Relaxed structures from a DFT study of the midpoint of the slip by 1/6[11-2] on (111) in a random fcc Cu0.75Pt0.25 alloy

They can include metastable forms and reference structures, such as a clean host or a free molecule. Learned potentials proposed many of the starting structures, and made any amorphous part.

The alloy (54 Cu and 18 Pt atoms), relaxed in r2SCAN with the slip held at 50% of its length:
72
Lattice="7.8291 -4.5202 0 0 9.0403 0 0.6524 0.3767 12.839" pbc="T T T"
Pt 2.594 2.933 1.042
Cu 3.912 5.265 1.026
Cu 6.528 5.273 1.043
Cu 5.247 -1.496 1.072
Cu 7.776 -1.536 1.09
Pt 2.586 -1.407 1.085
Cu 1.229 0.763 1.108
Cu 3.94 0.783 1.146
Cu 6.48 0.8 1.14
Cu 5.245 3.031 1.063
Cu 7.784 3.077 1.121
Pt 1.184 5.275 1.066
Cu 7.87 -3.011 3.205
Cu 3.917 -0.71 3.19
Cu 6.58 -0.718 3.158
Cu 2.581 1.466 3.218
Cu 5.254 1.505 3.198
Cu 7.768 1.531 3.237
Cu 1.28 3.734 3.221
Pt 3.972 3.747 3.194
Cu 6.575 3.782 3.207
Pt 5.313 6.079 3.189
Cu 1.266 8.343 3.246
Pt 2.587 6.054 3.262
Cu 6.557 -2.3 5.312
Pt 5.241 -0.059 5.265
Cu 2.577 0.007 5.334
Cu 7.856 -0.033 5.292
Cu 1.288 2.224 5.284
Cu 6.51 2.333 5.321
Cu 7.813 4.56 5.343
Pt 3.879 2.298 5.369
Cu 2.576 4.519 5.388
Cu 5.238 4.56 5.377
Pt 1.245 6.813 5.417
Cu 3.913 6.758 5.394
Cu 5.193 -1.572 7.443
Pt 7.856 -1.602 7.394
Cu 3.934 5.249 7.448
Cu 6.514 5.231 7.447
Cu 1.277 0.688 7.484
Pt 3.85 0.73 7.546
Pt 6.592 0.837 7.459
Cu 2.625 3.022 7.49
Cu 5.23 3.076 7.487
Cu 7.827 3.08 7.515
Cu 1.361 5.263 7.495
Cu 2.599 7.526 7.491
Cu 6.531 3.753 9.538
Cu 5.262 5.908 9.503
Cu 7.836 -3.098 9.614
Pt 6.459 -0.848 9.616
Cu 3.865 -0.709 9.619
Cu 5.236 1.549 9.611
Cu 7.862 1.514 9.6
Cu 3.976 3.737 9.578
Pt 2.677 6.064 9.608
Cu 1.275 8.295 9.636
Cu 2.606 1.469 9.667
Pt 1.375 3.7 9.661
Pt 4.581 -1.959 11.702
Cu 5.898 4.901 11.743
Cu 7.23 -1.919 11.829
Cu 0.695 0.432 11.807
Cu 3.241 0.427 11.809
Cu 1.927 2.578 11.841
Cu 4.554 2.66 11.755
Pt 7.224 2.738 11.765
Cu 3.215 4.805 11.768
Cu 0.632 4.884 11.799
Cu 1.959 7.208 11.799
Pt 5.862 0.425 11.869

The alloy (54 Cu and 18 Pt atoms), relaxed in r2SCAN with the slip held at 50% of its length:
72
Lattice="7.8282 -4.5196 0 0 9.0393 0 -0.6524 0.3766 12.8317" pbc="T T T"
Cu 1.916 -1.099 1.25
Pt 4.513 -1.118 1.214
Cu 0.652 1.143 1.219
Cu 5.921 1.107 1.181
Cu 3.174 1.157 1.159
Cu 1.912 3.358 1.21
Cu 4.509 3.353 1.2
Pt 7.144 3.454 1.163
Pt 3.226 5.604 1.199
Cu 5.879 -3.353 1.3
Cu 7.225 -1.21 1.286
Cu 0.681 5.646 1.264
Cu 1.904 1.874 3.315
Pt 4.474 1.907 3.265
Pt 7.287 1.905 3.334
Cu 0.721 4.099 3.349
Cu 3.239 4.156 3.347
Cu 7.214 -2.701 3.375
Pt 5.911 -0.49 3.362
Cu 3.197 -0.384 3.363
Cu 0.671 -0.337 3.362
Cu 5.857 4.188 3.355
Cu 2.016 6.409 3.37
Cu 4.552 6.356 3.391
Cu 0.662 2.553 5.429
Cu 3.231 2.638 5.419
Cu 2.026 4.905 5.421
Cu 4.583 4.927 5.443
Cu 3.244 7.135 5.439
Cu 7.21 -4.115 5.473
Cu 5.885 -1.955 5.52
Cu 1.911 0.375 5.451
Pt 5.924 2.702 5.496
Cu 0.729 7.181 5.49
Pt 4.48 0.312 5.552
Pt 7.3 0.297 5.568
Pt 1.911 3.349 7.537
Cu 5.908 -3.377 7.617
Cu 7.131 -1.205 7.643
Cu 1.981 -1.077 7.552
Cu 0.632 1.114 7.561
Cu 3.22 1.11 7.635
Cu 5.858 1.075 7.628
Cu 7.241 3.436 7.582
Cu 0.688 5.706 7.622
Pt 3.285 5.745 7.597
Cu 4.603 -1.128 7.658
Pt 4.606 3.386 7.661
Cu 4.591 -2.598 9.749
Cu 7.141 -2.641 9.745
Cu 3.277 -0.394 9.667
Cu 5.848 -0.41 9.723
Pt 0.703 -0.319 9.721
Cu 4.526 1.897 9.709
Pt 7.128 1.909 9.702
Cu 1.976 6.429 9.747
Cu 2.001 1.878 9.757
Pt 0.656 4.088 9.767
Cu 3.267 4.168 9.762
Cu 5.878 4.206 9.756
Cu 7.204 -4.092 11.826
Pt 4.475 0.421 11.77
Cu 5.844 2.648 11.83
Cu 3.211 2.663 11.845
Cu 1.957 4.886 11.846
Cu 3.207 7.172 11.785
Cu 5.873 -1.88 11.899
Cu 1.907 0.388 11.896
Cu 0.674 2.587 11.904
Pt 4.58 4.921 11.889
Cu 0.656 7.188 11.912
Pt 7.193 0.357 11.974

The alloy (54 Cu and 18 Pt atoms), relaxed in r2SCAN with the slip held at 50% of its length:
72
Lattice="7.8282 -4.5196 0 0 9.0393 0 0 -0.7533 12.833" pbc="T T T"
Pt 5.175 -1.458 1.146
Cu 1.28 0.795 1.138
Cu 3.787 0.788 1.057
Cu 6.518 0.766 1.076
Cu 0.043 2.997 1.138
Cu 2.57 2.955 1.125
Cu 1.357 5.251 1.093
Cu 6.527 -3.728 1.201
Cu 2.588 -1.485 1.171
Cu 5.191 2.929 1.167
Pt 3.875 5.19 1.23
Pt 0.011 7.563 1.21
Pt 5.127 0.794 3.204
Pt 0.085 5.335 3.247
Pt 6.592 -1.663 3.343
Cu 0.044 0.65 3.327
Cu 2.571 0.749 3.289
Cu 1.364 2.967 3.313
Cu 3.882 3.075 3.291
Cu 3.871 -1.561 3.378
Cu 6.482 3.072 3.375
Cu 5.217 5.225 3.414
Cu 2.621 5.285 3.409
Cu 1.361 7.575 3.413
Cu 1.31 1.42 5.393
Cu 3.893 1.51 5.376
Cu 2.676 3.765 5.402
Cu 5.225 3.793 5.448
Cu 6.54 -3.087 5.517
Pt 5.15 -0.816 5.523
Cu 2.579 -0.747 5.461
Pt 6.575 1.567 5.465
Pt 0.126 3.7 5.529
Cu 3.889 6.005 5.455
Cu 1.366 6.051 5.485
Cu 0.028 8.317 5.469
Pt 2.576 2.202 7.496
Cu 5.246 -2.253 7.639
Cu 7.789 -2.324 7.611
Cu 6.516 -0.054 7.604
Cu 1.28 -0.01 7.551
Cu 3.887 -0.027 7.621
Pt 5.265 2.251 7.64
Cu 6.555 4.541 7.608
Cu 1.339 4.574 7.601
Pt 3.928 4.608 7.597
Cu 0.061 6.833 7.56
Cu 2.625 6.832 7.559
Cu 7.788 -3.769 9.74
Cu 3.922 -1.529 9.674
Cu 6.497 -1.539 9.693
Cu 2.657 0.747 9.736
Cu 5.181 0.768 9.707
Pt 7.778 0.789 9.674
Pt 1.326 2.959 9.725
Cu 3.919 3.021 9.736
Cu 6.538 3.072 9.73
Cu 5.238 5.312 9.736
Pt 1.339 7.6 9.718
Cu 2.634 5.303 9.757
Cu 6.527 -3.014 11.842
Pt 5.119 -0.707 11.764
Cu 3.86 1.535 11.838
Pt 5.239 3.765 11.829
Cu 3.862 6.031 11.842
Cu 2.542 -0.728 11.876
Cu 1.309 1.465 11.87
Cu 6.513 1.532 11.86
Pt 0.03 3.752 11.889
Cu 2.628 3.766 11.852
Cu 1.32 6.062 11.868
Cu 0.003 8.318 11.888

The alloy (54 Cu and 18 Pt atoms), relaxed in r2SCAN with the slip held at 50% of its length:
72
Lattice="7.8282 -4.5196 0 0 9.0393 0 0.6524 0.3766 12.8416" pbc="T T T"
Pt 7.83 3.083 1.045
Cu 1.296 0.781 1.133
Cu 3.817 0.767 1.111
Cu 6.496 0.776 1.131
Cu 2.579 2.955 1.128
Cu 5.179 2.987 1.091
Cu 1.33 5.252 1.102
Cu 6.537 5.302 1.136
Cu 2.591 7.549 1.142
Cu 7.87 -1.559 1.154
Pt 5.197 -1.501 1.152
Pt 3.857 5.211 1.173
Cu 2.548 1.479 3.229
Pt 5.121 1.532 3.221
Pt 7.94 1.525 3.188
Cu 1.379 3.725 3.197
Cu 6.508 3.821 3.208
Cu 7.86 -3.055 3.287
Pt 6.584 -0.853 3.321
Cu 3.859 -0.766 3.301
Cu 3.886 3.759 3.282
Cu 2.66 6.033 3.303
Cu 5.201 5.977 3.294
Cu 1.325 8.325 3.267
Cu 4.548 -1.911 5.405
Cu 0.707 0.403 5.439
Cu 3.217 0.378 5.418
Cu 1.96 2.565 5.385
Cu 4.541 2.642 5.439
Pt 7.222 2.71 5.431
Cu 3.338 4.909 5.401
Cu 5.902 4.919 5.407
Cu 2.02 7.178 5.415
Cu 7.19 -1.965 5.544
Pt 0.759 4.808 5.478
Pt 5.779 0.321 5.576
Cu 3.286 -1.083 7.519
Cu 1.936 1.123 7.528
Pt 3.213 3.352 7.51
Cu 0.719 7.954 7.532
Cu 7.219 -3.383 7.589
Cu 4.513 1.109 7.648
Cu 7.172 1.077 7.596
Cu 0.609 3.334 7.612
Pt 5.919 3.373 7.632
Cu 1.983 5.702 7.556
Pt 4.596 5.739 7.569
Cu 5.901 -1.126 7.658
Cu 5.897 -2.598 9.712
Cu 4.577 -0.397 9.684
Cu 7.143 -0.399 9.702
Pt 2.006 -0.314 9.681
Cu 0.616 1.885 9.711
Cu 3.295 1.885 9.745
Cu 5.829 1.889 9.712
Pt 1.964 4.098 9.74
Cu 4.563 4.145 9.719
Cu 7.198 4.197 9.701
Pt 0.609 6.434 9.652
Cu 3.295 6.427 9.721
Cu 4.525 -1.879 11.826
Cu 7.185 -1.88 11.826
Cu 0.665 0.442 11.806
Pt 5.768 0.419 11.798
Cu 7.148 2.647 11.818
Cu 4.505 2.654 11.844
Cu 3.273 4.892 11.846
Pt 5.894 4.897 11.785
Cu 1.994 7.178 11.818
Cu 3.198 0.401 11.876
Cu 1.962 2.603 11.882
Pt 0.664 4.885 11.915

The alloy (54 Cu and 18 Pt atoms), relaxed in r2SCAN with the slip held at 50% of its length:
72
Lattice="7.8282 -4.5196 0 0 9.0393 0 -0.6524 0.3766 12.8207" pbc="T T T"
Cu 6.527 -3.759 1.125
Cu 2.597 -1.48 1.137
Pt 5.203 -1.504 1.116
Cu 1.306 0.77 1.116
Cu 3.832 0.779 1.095
Cu 6.509 0.778 1.138
Cu 0.051 2.94 1.148
Cu 2.573 2.965 1.112
Cu 5.176 3.002 1.081
Pt 0.006 7.588 1.103
Pt 3.841 5.229 1.15
Cu 1.301 5.255 1.162
Cu 0.026 1.428 3.233
Cu 2.556 1.482 3.195
Pt 5.124 1.552 3.199
Cu 1.371 3.719 3.228
Cu 3.89 3.774 3.239
Cu 3.87 -0.759 3.257
Pt 6.574 -0.85 3.273
Cu 1.336 -0.727 3.269
Cu 6.51 3.805 3.263
Cu 2.652 6.044 3.287
Cu 5.223 5.982 3.265
Pt 0.086 6.053 3.298
Cu 3.932 -2.264 5.316
Cu 2.564 -0.023 5.336
Cu 1.32 2.135 5.269
Cu 3.811 2.269 5.316
Cu 2.716 4.527 5.283
Cu 5.231 4.594 5.312
Cu 6.56 -2.326 5.402
Cu 0.036 0.005 5.36
Cu 1.385 6.788 5.432
Pt 5.133 -0.035 5.477
Pt 6.508 2.352 5.497
Pt 0.158 4.416 5.48
Pt 1.937 3.323 7.448
Cu 1.964 -1.06 7.548
Cu 0.631 1.132 7.512
Cu 3.294 1.078 7.5
Pt 4.664 3.355 7.498
Pt 3.248 5.738 7.524
Cu 5.886 -3.367 7.558
Cu 7.099 -1.181 7.615
Cu 5.882 1.048 7.646
Cu 7.264 3.479 7.597
Cu 0.63 5.726 7.603
Cu 4.566 -1.139 7.653
Cu 3.272 -0.373 9.65
Cu 3.281 4.13 9.637
Cu 4.569 -2.605 9.676
Cu 7.128 -2.643 9.691
Cu 5.84 -0.411 9.697
Pt 0.699 -0.299 9.712
Cu 2.013 1.877 9.673
Cu 4.524 1.905 9.653
Pt 7.128 1.924 9.694
Pt 0.678 4.085 9.705
Cu 5.875 4.194 9.664
Cu 1.984 6.43 9.711
Pt 4.572 4.897 11.743
Cu 7.173 -4.095 11.813
Cu 5.88 -1.89 11.793
Pt 4.477 0.436 11.76
Cu 0.657 2.587 11.842
Cu 3.195 2.661 11.792
Cu 5.841 2.658 11.826
Cu 1.964 4.89 11.815
Cu 0.689 7.178 11.839
Cu 3.218 7.175 11.78
Pt 7.205 0.35 11.906
Cu 1.91 0.411 11.858

The alloy (54 Cu and 18 Pt atoms), relaxed in r2SCAN with the slip held at 50% of its length:
72
Lattice="7.8282 -4.5196 0 0 9.0393 0 0 -0.7533 12.8413" pbc="T T T"
Cu 6.538 -3.743 1.114
Cu 2.587 -1.491 1.103
Pt 5.196 -1.499 1.073
Cu 1.31 0.769 1.107
Cu 3.822 0.767 1.056
Cu 6.491 0.781 1.087
Cu 0.059 2.942 1.122
Cu 2.584 2.962 1.12
Cu 5.175 3.004 1.056
Cu 1.314 5.248 1.108
Pt 3.848 5.229 1.149
Pt 0 7.595 1.053
Pt 5.119 1.547 3.149
Pt 6.577 -0.863 3.223
Cu 3.854 -0.767 3.222
Cu 1.327 -0.718 3.241
Cu 0.038 1.441 3.242
Cu 2.555 1.489 3.21
Cu 1.375 3.717 3.226
Cu 6.51 3.819 3.224
Pt 0.104 6.041 3.211
Cu 5.218 -3.059 3.265
Cu 3.892 3.781 3.257
Cu 2.649 6.035 3.273
Cu 3.901 -2.284 5.31
Cu 2.561 -0.002 5.326
Cu 1.315 2.167 5.322
Cu 3.882 2.266 5.306
Cu 2.68 4.53 5.321
Cu 5.234 4.55 5.345
Cu 6.541 -2.33 5.387
Pt 5.131 -0.063 5.402
Cu 0.038 0.029 5.369
Pt 6.572 2.335 5.371
Pt 0.127 4.436 5.448
Cu 1.374 6.806 5.365
Cu 2.632 -1.431 7.398
Pt 2.573 2.976 7.42
Cu 6.553 -3.756 7.496
Cu 7.796 -1.592 7.516
Cu 5.262 -1.488 7.506
Cu 1.294 0.71 7.521
Cu 3.871 0.727 7.49
Cu 6.513 0.692 7.471
Cu 1.347 5.367 7.502
Pt 3.93 5.388 7.499
Cu 0.04 7.553 7.479
Pt 5.256 2.986 7.568
Cu 3.932 -1.527 9.585
Cu 5.182 0.834 9.606
Pt 7.777 0.774 9.64
Pt 1.365 7.59 9.649
Cu 7.798 -3.771 9.687
Cu 6.489 -1.537 9.651
Cu 2.66 0.754 9.698
Pt 1.304 2.932 9.732
Cu 3.889 3.037 9.715
Cu 6.562 3.078 9.708
Cu 2.622 5.27 9.728
Cu 5.238 5.301 9.685
Pt 5.114 -0.696 11.706
Cu 6.542 -3.016 11.782
Cu 0.022 -0.699 11.797
Cu 2.553 -0.733 11.836
Cu 3.855 1.53 11.807
Cu 6.497 1.523 11.798
Cu 2.61 3.758 11.839
Pt 5.237 3.774 11.77
Cu 1.328 6.048 11.809
Cu 3.866 6.04 11.77
Cu 1.32 1.464 11.875
Pt 0.01 3.746 11.901

The alloy (54 Cu and 18 Pt atoms), relaxed in r2SCAN with the slip held at 50% of its length:
72
Lattice="7.8282 -4.5196 0 0 9.0393 0 0.6524 0.3766 12.8354" pbc="T T T"
Cu 3.814 0.762 1.036
Cu 5.173 3.001 1.025
Cu 7.88 -1.565 1.113
Pt 5.189 -1.502 1.069
Cu 1.308 0.773 1.094
Cu 6.489 0.782 1.08
Cu 2.582 2.962 1.102
Pt 7.832 3.078 1.055
Cu 1.334 5.247 1.117
Pt 3.859 5.22 1.119
Cu 6.53 5.295 1.084
Cu 2.59 7.549 1.103
Pt 5.117 1.549 3.135
Cu 7.86 -3.078 3.214
Pt 6.569 -0.859 3.219
Cu 3.857 -0.761 3.222
Cu 2.553 1.487 3.193
Pt 7.939 1.518 3.203
Cu 1.371 3.713 3.213
Cu 3.888 3.778 3.23
Cu 6.509 3.817 3.203
Cu 5.216 5.982 3.243
Cu 1.334 8.321 3.236
Cu 2.659 6.035 3.257
Cu 2.565 -0.009 5.331
Cu 1.308 2.171 5.298
Cu 3.871 2.256 5.289
Cu 2.674 4.525 5.292
Cu 5.234 4.554 5.297
Cu 7.865 4.551 5.329
Cu 3.899 6.763 5.306
Cu 6.537 -2.326 5.373
Pt 5.132 -0.057 5.411
Pt 7.954 -0.082 5.439
Pt 6.586 2.331 5.355
Cu 1.386 6.801 5.37
Cu 1.286 0.735 7.438
Pt 2.563 2.966 7.406
Cu 7.791 -1.584 7.512
Cu 5.238 -1.496 7.51
Cu 3.874 0.728 7.51
Cu 6.511 0.7 7.48
Pt 5.249 3.008 7.493
Cu 7.91 3.06 7.455
Cu 1.342 5.333 7.509
Cu 6.559 5.288 7.455
Pt 3.925 5.366 7.455
Cu 2.645 7.589 7.453
Cu 6.544 3.795 9.547
Cu 7.759 -3.045 9.611
Cu 6.494 -0.809 9.556
Cu 3.968 -0.722 9.629
Cu 2.658 1.524 9.639
Cu 5.158 1.537 9.554
Pt 7.747 1.51 9.566
Pt 1.307 3.695 9.648
Cu 3.943 3.809 9.64
Cu 5.218 6.072 9.559
Pt 1.377 8.348 9.616
Cu 2.645 6.058 9.661
Pt 5.767 0.402 11.698
Pt 5.884 4.909 11.701
Cu 4.497 -1.896 11.752
Cu 7.211 -1.864 11.762
Cu 3.171 0.369 11.786
Cu 0.662 0.453 11.801
Cu 4.495 2.636 11.775
Cu 7.167 2.674 11.793
Cu 3.263 4.875 11.789
Cu 1.984 7.173 11.821
Cu 1.983 2.61 11.867
Pt 0.696 4.918 11.903
